Relaxed surfaces of La3GaGe3 (Imm2)

Miller indices refer to the conventional cell with roughly a = 4.2 Å, b = 4.5 Å, c = 19.0 Å. A slab's termination, or an adsorbate's site, needn't be the most stable one. Unless it was free, the lattice is the bulk crystal's, which may come from another functional.

A (001) slab (2 Ga, 6 Ge and 6 La atoms, net moment 0.6 μB), relaxed in r2SCAN with the first 6 atoms held:
14
Lattice="4.1508 0 0 0 4.5485 0 0 0 32.0807" pbc="T T F"
Ga 0 2.274 12.561
Ge 2.075 2.274 13.995
La 0 0 14.797
La 2.075 2.274 17.284
Ge 0 0 18.024
Ge 2.075 0 19.553
La 0 0 7.924
Ge 2.075 2.274 8.514
Ge 0 2.274 10.08
La 2.075 0 11.261
La 0 2.274 20.758
Ga 2.075 0 22.029
Ge 0 0 23.478
La 2.075 2.274 24.163
